Relaxed structures: FeAg2CuO4

Shear strain was applied to FeAg2CuO4 between [010] and [001]. The strain is the decrease of the right angle between them, in hundredths of a radian. Indices refer to the conventional cell of the ordered crystal (P2/m). On the hexagonal axes of the simpler crystal in which Fe and Cu aren't told apart, [010] is of the type <11-20>. Only the atoms relaxed in the strained cells.

FeAg2CuO4 (P2/m), +2.25% shear strain between [010] and [001], spin-polarized, relaxed in PBEsol (VASP):
{"group": "P-1", "cell": {"a": 2.841, "b": 5.316, "c": 6.375, "alpha": 72.29, "beta": 88.71, "gamma": 89.61}, "sites": [["Ag", "1a", 0, 0, 0], ["Ag", "1e", 0.5, 0.5, 0], ["Cu", "1f", 0.5, 0, 0.5], ["Fe", "1g", 0, 0.5, 0.5], ["O", "2i", 0.0054, 0.8692, 0.3529], ["O", "2i", 0.4913, 0.5535, 0.6724]]}

FeAg2CuO4 (P2/m), +4.5% shear strain between [010] and [001], spin-polarized, relaxed in PBEsol (VASP):
{"group": "P-1", "cell": {"a": 2.842, "b": 5.316, "c": 6.376, "alpha": 72.29, "beta": 87.42, "gamma": 89.22}, "sites": [["Ag", "1a", 0, 0, 0], ["Ag", "1e", 0.5, 0.5, 0], ["Cu", "1f", 0.5, 0, 0.5], ["Fe", "1g", 0, 0.5, 0.5], ["O", "2i", 0.0109, 0.8691, 0.3527], ["O", "2i", 0.4825, 0.5535, 0.6725]]}

FeAg2CuO4 (P2/m), +6.75% shear strain between [010] and [001], spin-polarized, relaxed in PBEsol (VASP):
{"group": "P-1", "cell": {"a": 2.843, "b": 5.316, "c": 6.378, "alpha": 72.28, "beta": 86.13, "gamma": 88.83}, "sites": [["Ag", "1a", 0, 0, 0], ["Ag", "1e", 0.5, 0.5, 0], ["Cu", "1f", 0.5, 0, 0.5], ["Fe", "1g", 0, 0.5, 0.5], ["O", "2i", 0.0163, 0.869, 0.3525], ["O", "2i", 0.4738, 0.5537, 0.6727]]}
